Relaxed surfaces of GdAlSc22Te12S24 (Pmm2)

Miller indices refer to the conventional cell with roughly a = 11.7 Å, b = 10.2 Å, c = 12.6 Å. A slab's termination, or an adsorbate's site, needn't be the most stable one. Unless it was free, the lattice is the bulk crystal's, which may come from another functional.

A (010) slab (2 Al, 2 Gd, 48 S, 44 Sc and 24 Te atoms, net moment 14 μB), relaxed in r2SCAN+rVV10 with the first 60 atoms held:
120
Lattice="11.7514 0 0 0 12.5624 0 0 0 33.4486" pbc="T T F"
Te 5.876 0.043 12.784
Te 2.039 0.093 12.784
Te 9.712 0.093 12.784
Sc 0 2.173 12.784
Sc 3.942 2.215 12.784
Sc 7.81 2.215 12.784
S 1.939 3.889 12.784
S 5.876 3.868 12.784
S 9.812 3.889 12.784
S 2.099 8.666 12.784
S 9.652 8.666 12.784
S 5.876 8.765 12.784
Sc 3.961 10.449 12.784
Sc 7.79 10.449 12.784
Gd 0 10.457 12.784
S 3.941 2.446 15.325
S 7.811 2.446 15.325
S 0 2.487 15.322
Te 3.917 6.269 15.256
Te 7.834 6.269 15.256
Sc 2.008 8.508 15.292
Sc 9.743 8.508 15.292
S 3.944 10.13 15.339
S 7.808 10.13 15.339
Sc 2.026 4.071 15.351
Sc 9.726 4.071 15.351
Sc 5.876 4.155 15.358
Sc 5.876 8.408 15.352
S 0 9.966 15.418
Te 0 6.283 15.571
Sc 0 2.029 17.878
Sc 3.88 2.087 17.878
Sc 7.871 2.087 17.878
S 1.955 3.803 17.878
S 5.876 3.784 17.878
S 9.796 3.803 17.878
Al 0 7.602 17.878
S 2.08 8.484 17.878
S 9.671 8.484 17.878
S 5.876 8.781 17.878
Sc 3.895 10.506 17.878
Sc 7.857 10.506 17.878
Te 1.957 12.54 17.878
Te 9.795 12.54 17.878
Te 5.876 12.552 17.878
Te 0 6.283 20.184
S 0 9.966 20.337
S 3.941 2.446 20.43
S 7.811 2.446 20.43
S 0 2.487 20.433
Sc 2.026 4.071 20.404
Sc 9.726 4.071 20.404
Sc 5.876 4.155 20.398
Sc 5.876 8.408 20.403
S 3.944 10.13 20.416
S 7.808 10.13 20.416
Te 3.917 6.269 20.499
Te 7.834 6.269 20.499
Sc 2.008 8.508 20.463
Sc 9.743 8.508 20.463
Te 5.876 12.522 7.15
Te 1.878 12.477 7.316
Te 9.873 12.477 7.316
S 1.856 8.92 7.618
S 9.895 8.92 7.618
S 1.977 3.637 7.654
S 5.876 3.604 7.665
S 9.774 3.637 7.654
S 5.876 8.874 7.65
Sc 0 2.128 7.846
Sc 3.908 10.408 7.816
Sc 7.844 10.408 7.816
Sc 3.907 2.068 7.856
Sc 7.844 2.068 7.856
Al 0 10.31 7.9
Sc 5.876 4.121 10.148
Te 3.924 6.281 10.143
Te 7.827 6.281 10.143
Sc 1.966 8.418 10.134
Sc 9.785 8.418 10.134
Sc 1.96 4.132 10.155
Sc 9.791 4.132 10.155
Te 0 6.28 10.205
Sc 5.876 8.441 10.163
S 0 10.119 10.159
S 3.913 10.144 10.242
S 7.838 10.144 10.242
S 0 2.433 10.266
S 3.914 2.423 10.268
S 7.837 2.423 10.268
S 1.947 3.928 22.93
S 5.876 3.93 22.95
S 9.805 3.928 22.93
S 5.876 8.7 22.948
Te 5.876 0.029 22.985
Te 2.038 0.089 22.974
Te 9.713 0.089 22.974
Sc 0 2.181 23.021
Sc 3.942 2.217 23.043
Sc 7.809 2.217 23.043
S 2.073 8.611 22.977
S 9.678 8.611 22.977
Gd 0 10.447 23.006
Sc 3.947 10.418 23.065
Sc 7.804 10.418 23.065
Sc 1.949 4.162 25.365
Sc 5.876 4.173 25.377
Sc 9.802 4.162 25.365
Sc 1.986 8.384 25.416
Sc 5.876 8.404 25.378
Sc 9.765 8.384 25.416
S 0 2.607 25.523
S 3.916 2.633 25.541
S 7.836 2.633 25.541
S 3.93 9.96 25.561
S 7.821 9.96 25.561
S 0 9.859 25.675
Te 0 6.254 26.036
Te 3.924 6.278 26.089
Te 7.828 6.278 26.089

A (010) slab (2 Al, 2 Gd, 48 S, 44 Sc and 24 Te atoms, net moment 14 μB), relaxed in r2SCAN+rVV10 with the first 60 atoms held:
120
Lattice="11.7514 0 0 0 12.5624 0 0 0 33.2831" pbc="T T F"
Te 0 6.283 12.618
Sc 2.026 4.071 12.838
Sc 9.726 4.071 12.838
Sc 5.876 4.155 12.832
Sc 5.876 8.408 12.837
S 0 9.966 12.772
S 3.941 2.446 12.864
S 7.811 2.446 12.864
S 0 2.487 12.867
Te 3.917 6.269 12.934
Te 7.834 6.269 12.934
Sc 2.008 8.508 12.898
Sc 9.743 8.508 12.898
S 3.944 10.13 12.85
S 7.808 10.13 12.85
Te 5.876 0.043 15.406
Te 2.039 0.093 15.406
Te 9.712 0.093 15.406
Sc 0 2.173 15.406
Sc 3.942 2.215 15.406
Sc 7.81 2.215 15.406
S 1.939 3.889 15.406
S 5.876 3.868 15.406
S 9.812 3.889 15.406
S 2.099 8.666 15.406
S 9.652 8.666 15.406
S 5.876 8.765 15.406
Sc 3.961 10.449 15.406
Sc 7.79 10.449 15.406
Gd 0 10.457 15.406
S 3.941 2.446 17.947
S 7.811 2.446 17.947
S 0 2.487 17.944
Te 3.917 6.269 17.878
Te 7.834 6.269 17.878
Sc 2.008 8.508 17.913
Sc 9.743 8.508 17.913
Sc 2.026 4.071 17.973
Sc 9.726 4.071 17.973
Sc 5.876 4.155 17.979
Sc 5.876 8.408 17.974
S 0 9.966 18.039
S 3.944 10.13 17.961
S 7.808 10.13 17.961
Te 0 6.283 18.193
Sc 0 2.029 20.499
Sc 3.88 2.087 20.499
Sc 7.871 2.087 20.499
S 1.955 3.803 20.499
S 5.876 3.784 20.499
S 9.796 3.803 20.499
Al 0 7.602 20.499
S 2.08 8.484 20.499
S 9.671 8.484 20.499
S 5.876 8.781 20.499
Sc 3.895 10.506 20.499
Sc 7.857 10.506 20.499
Te 1.957 12.54 20.499
Te 9.795 12.54 20.499
Te 5.876 12.552 20.499
S 0 9.658 7.039
Te 3.876 6.265 7.134
Te 7.875 6.265 7.134
S 0 2.639 7.668
S 3.977 2.555 7.728
S 7.774 2.555 7.728
Sc 1.988 8.509 7.744
Sc 9.764 8.509 7.744
S 3.971 9.999 7.731
S 7.78 9.999 7.731
Sc 2.043 4.053 7.933
Sc 9.709 4.053 7.933
Sc 5.876 4.16 7.917
Sc 5.876 8.399 7.927
Te 0 6.231 8.077
Sc 0 2.041 10.216
Sc 3.902 2.09 10.242
Sc 7.849 2.09 10.242
Sc 3.887 10.496 10.224
Sc 7.865 10.496 10.224
S 1.972 3.825 10.342
S 9.779 3.825 10.342
S 5.876 3.864 10.332
Al 0 7.556 10.325
S 2.029 8.525 10.262
S 9.722 8.525 10.262
S 5.876 8.722 10.336
Te 1.965 12.56 10.274
Te 9.786 12.56 10.274
Te 5.876 12.541 10.381
Te 0 6.299 22.825
S 0 2.424 23.022
S 3.941 2.392 23.036
S 7.811 2.392 23.036
S 0 10.037 23.015
S 3.931 10.185 23.012
S 7.82 10.185 23.012
Sc 2.024 4.068 23.07
Sc 5.876 4.147 23.081
Sc 9.727 4.068 23.07
Te 3.92 6.276 23.119
Te 7.831 6.276 23.119
Sc 5.876 8.435 23.091
Sc 2.007 8.518 23.182
Sc 9.745 8.518 23.182
Sc 0 2.178 25.441
Sc 3.963 10.499 25.443
Sc 7.788 10.499 25.443
Sc 3.928 2.225 25.471
Sc 7.823 2.225 25.471
S 1.937 3.758 25.573
S 5.876 3.758 25.628
S 9.814 3.758 25.573
S 5.876 8.931 25.606
Gd 0 10.461 25.574
S 2.13 8.842 25.664
S 9.621 8.842 25.664
Te 5.876 0.077 26.054
Te 2.038 0.127 26.221
Te 9.713 0.127 26.221

A (021) slab (3 Al, 3 Gd, 72 S, 66 Sc and 36 Te atoms, net moment 21 μB), relaxed in r2SCAN+rVV10 with the first 60 atoms held:
180
Lattice="11.7514 0 0 0 27.1116 0 0 0 28.15" pbc="T T F"
Al 0 8.959 12.41
S 2.08 9.777 12.742
S 9.671 9.777 12.742
S 3.941 3.222 12.838
S 7.811 3.222 12.838
S 0 16.821 12.84
S 3.941 16.782 12.828
S 7.811 16.782 12.828
S 2.099 23.501 12.81
S 9.652 23.501 12.81
S 5.876 23.593 12.847
S 0 3.259 12.857
S 5.876 10.052 12.853
Sc 2.026 4.737 13.425
Sc 9.726 4.737 13.425
Sc 5.876 4.818 13.45
Sc 3.895 11.65 13.502
Sc 7.857 11.65 13.502
Sc 2.026 18.277 13.463
Sc 9.726 18.277 13.463
Sc 5.876 18.353 13.5
Gd 0 25.161 13.483
Sc 3.961 25.153 13.48
Sc 7.79 25.153 13.48
Te 0 6.87 14.052
Te 3.917 20.35 14.2
Te 7.834 20.35 14.2
Te 5.876 0.04 14.29
Te 2.039 0.087 14.309
Te 9.712 0.087 14.309
Te 3.917 6.738 14.339
Te 7.834 6.738 14.339
Te 1.957 13.535 14.266
Te 5.876 13.546 14.27
Te 9.795 13.535 14.266
Te 0 20.245 14.498
Sc 0 15.436 15.037
Sc 0 2.013 15.091
Sc 3.942 2.053 15.107
Sc 7.81 2.053 15.107
Sc 2.008 8.827 15.147
Sc 5.876 8.757 15.053
Sc 9.743 8.827 15.147
Sc 3.88 15.49 15.059
Sc 7.871 15.49 15.059
Sc 5.876 22.297 15.094
Sc 2.008 22.412 15.075
Sc 9.743 22.412 15.075
S 0 10.225 15.578
S 1.939 3.604 15.736
S 5.876 3.584 15.728
S 9.812 3.604 15.736
S 3.944 10.348 15.713
S 7.808 10.348 15.713
S 1.955 17.08 15.703
S 5.876 17.062 15.696
S 9.796 17.08 15.703
S 0 23.716 15.739
S 3.944 23.897 15.728
S 7.808 23.897 15.728
S 3.95 5.235 8.119
S 7.802 5.235 8.119
S 0 5.394 8.129
S 2.136 12.033 8.086
S 9.616 12.033 8.086
S 1.844 25.739 8.124
S 5.876 25.689 8.131
S 9.908 25.739 8.124
S 5.876 12.106 8.172
S 0 18.921 8.171
S 3.918 18.934 8.171
S 7.833 18.934 8.171
Gd 0 13.483 8.774
Sc 2.058 6.597 8.881
Sc 5.876 6.644 8.894
Sc 9.693 6.597 8.881
Sc 3.963 13.485 8.937
Sc 7.788 13.485 8.937
Sc 1.956 20.265 8.939
Sc 5.876 20.281 8.932
Sc 9.795 20.265 8.939
Al 0 26.888 8.939
Sc 3.898 27.008 8.888
Sc 7.854 27.008 8.888
Te 3.917 8.788 9.221
Te 7.834 8.788 9.221
Te 3.915 22.435 9.239
Te 7.837 22.435 9.239
Te 1.884 1.97 9.346
Te 9.867 1.97 9.346
Te 2.029 15.672 9.349
Te 9.723 15.672 9.349
Te 5.876 1.988 9.352
Te 5.876 15.626 9.394
Te 0 22.374 9.404
Te 0 8.644 9.775
Sc 3.921 3.881 10.293
Sc 7.831 3.881 10.293
Sc 0 3.96 10.296
Sc 5.876 10.703 10.32
Sc 1.999 10.817 10.283
Sc 9.753 10.817 10.283
Sc 0 17.536 10.326
Sc 3.934 17.585 10.329
Sc 7.818 17.585 10.329
Sc 1.969 24.308 10.283
Sc 5.876 24.314 10.308
Sc 9.782 24.308 10.283
S 0 25.864 10.946
S 5.876 5.445 11.011
S 1.989 5.463 11.018
S 9.762 5.463 11.018
S 0 12.157 11
S 3.914 25.846 11.025
S 7.838 25.846 11.025
S 3.94 12.265 11.053
S 7.811 12.265 11.053
S 1.943 19.102 11.082
S 5.876 19.115 11.066
S 9.809 19.102 11.082
Al 0 20.474 17.104
S 0 1.262 17.475
S 3.91 1.285 17.494
S 7.842 1.285 17.494
S 2.065 7.993 17.498
S 9.687 7.993 17.498
S 5.876 8.061 17.498
S 0 14.818 17.496
S 3.96 14.83 17.507
S 7.791 14.83 17.507
S 2.013 21.4 17.497
S 9.739 21.4 17.497
S 5.876 21.628 17.499
Gd 0 9.673 18.247
Sc 2.02 16.321 18.186
Sc 9.732 16.321 18.186
Sc 5.876 2.748 18.312
Sc 1.947 2.773 18.276
Sc 9.805 2.773 18.276
Sc 3.946 9.582 18.291
Sc 7.805 9.582 18.291
Sc 5.876 16.427 18.257
Sc 3.894 23.223 18.308
Sc 7.858 23.223 18.308
Te 0 18.417 18.73
Te 5.876 11.607 19.036
Te 5.876 25.108 19.026
Te 0 4.748 19.102
Te 1.955 25.035 19.188
Te 9.796 25.035 19.188
Te 3.923 4.696 19.264
Te 7.829 4.696 19.264
Te 3.893 18.266 19.321
Te 7.858 18.266 19.321
Te 2.048 11.542 19.454
Te 9.704 11.542 19.454
Sc 3.848 0.03 19.618
Sc 7.903 0.03 19.618
Sc 5.876 6.83 19.617
Sc 0 13.673 19.636
Sc 5.876 20.434 19.603
Sc 0 27.095 19.586
Sc 1.982 6.815 19.653
Sc 9.769 6.815 19.653
Sc 3.935 13.706 19.673
Sc 7.816 13.706 19.673
Sc 1.993 20.472 19.829
Sc 9.759 20.472 19.829
S 1.924 1.419 20.38
S 5.876 1.351 20.387
S 9.828 1.419 20.38
S 3.939 8.201 20.406
S 7.812 8.201 20.406
S 5.876 15.041 20.444
S 1.936 15.07 20.374
S 9.815 15.07 20.374
S 3.971 21.818 20.432
S 7.78 21.818 20.432
S 0 8.077 20.472
S 0 21.283 20.888

A (011) slab (2 Al, 2 Gd, 48 S, 44 Sc and 24 Te atoms, net moment 14 μB), relaxed in r2SCAN+rVV10 with the first 63 atoms held:
120
Lattice="11.7514 0 0 0 16.174 0 0 0 32.0867" pbc="T T F"
Te 2.039 6.489 12.147
Te 5.876 6.45 12.115
Te 9.712 6.489 12.147
S 0 2.741 12.498
S 3.944 2.918 12.54
S 7.808 2.918 12.54
Sc 2.026 11.196 12.658
Sc 9.726 11.196 12.658
Sc 5.876 11.265 12.706
Al 0 15.53 12.92
S 2.08 0.041 13.476
S 9.671 0.041 13.476
Sc 0 8.104 13.456
Sc 3.942 8.137 13.483
Sc 7.81 8.137 13.483
S 5.876 0.271 13.663
Te 0 13.052 13.88
Te 3.917 12.843 14.117
Te 7.834 12.843 14.117
S 1.939 9.438 14.538
S 5.876 9.421 14.524
S 9.812 9.438 14.538
Sc 3.895 1.611 14.749
Sc 7.857 1.611 14.749
Sc 5.876 14.566 15.389
Sc 2.008 14.605 15.499
Sc 9.743 14.605 15.499
S 3.941 6.716 15.603
S 7.811 6.716 15.603
S 0 6.75 15.626
Te 1.957 3.191 16.03
Te 5.876 3.2 16.038
Te 9.795 3.191 16.03
S 0 15.817 16.32
S 3.944 15.894 16.484
S 7.808 15.894 16.484
Sc 2.026 7.961 16.646
Sc 9.726 7.961 16.646
Sc 5.876 8.023 16.704
Sc 0 4.784 17.322
Sc 3.88 4.83 17.359
Sc 7.871 4.83 17.359
S 2.099 13.148 17.547
S 9.652 13.148 17.547
S 5.876 13.225 17.609
Te 3.917 9.729 17.957
Te 7.834 9.729 17.957
Te 0 9.541 18.21
S 5.876 6.147 18.428
S 1.955 6.162 18.44
S 9.796 6.162 18.44
Gd 0 14.539 18.675
Sc 3.961 14.533 18.67
Sc 7.79 14.533 18.67
Sc 5.876 11.33 19.379
Sc 2.008 11.445 19.395
Sc 9.743 11.445 19.395
S 0 3.531 19.596
S 3.941 3.501 19.568
S 7.811 3.501 19.568
Te 5.876 0.033 20.028
Te 2.039 0.073 20.059
Te 9.712 0.073 20.059
S 3.923 13.206 7.729
S 7.829 13.206 7.729
S 0 13.359 7.709
Te 2.061 9.587 8.235
Te 9.691 9.587 8.235
Sc 2.004 14.282 8.819
Sc 9.747 14.282 8.819
Sc 5.876 14.255 8.881
Sc 0 11.186 9.284
Sc 3.684 11.357 9.472
Sc 8.067 11.357 9.472
S 2.119 3.538 9.645
S 9.633 3.538 9.645
S 5.876 3.59 9.724
Te 3.922 0.078 9.836
Te 7.83 0.078 9.836
Te 0 15.978 10.312
S 5.876 12.41 10.464
S 1.897 12.658 10.626
S 9.854 12.658 10.626
Gd 0 4.71 10.769
Sc 3.957 4.68 10.853
Sc 7.795 4.68 10.853
Sc 5.876 1.625 11.362
Sc 2.017 1.73 11.379
Sc 9.734 1.73 11.379
S 3.938 9.926 11.656
S 7.813 9.926 11.656
S 0 9.961 11.707
S 0 12.515 20.413
S 3.936 12.627 20.494
S 7.816 12.627 20.494
Sc 2.019 4.74 20.622
Sc 9.732 4.74 20.622
Sc 5.876 4.801 20.688
Al 0 9.049 20.776
Sc 0 1.799 21.268
Sc 3.934 1.813 21.317
Sc 7.818 1.813 21.317
S 5.876 9.789 21.42
S 1.937 9.903 21.559
S 9.814 9.903 21.559
Te 0 6.618 21.721
Te 3.89 6.261 22.291
Te 7.862 6.261 22.291
S 1.942 2.908 22.389
S 5.876 2.884 22.425
S 9.809 2.908 22.389
Sc 4.107 11.133 22.61
Sc 7.644 11.133 22.61
Sc 5.876 8.139 23.265
Sc 1.977 8.204 23.408
Sc 9.775 8.204 23.408
Te 5.876 12.817 23.844
S 3.963 9.332 24.368
S 7.789 9.332 24.368
S 0 8.612 24.709
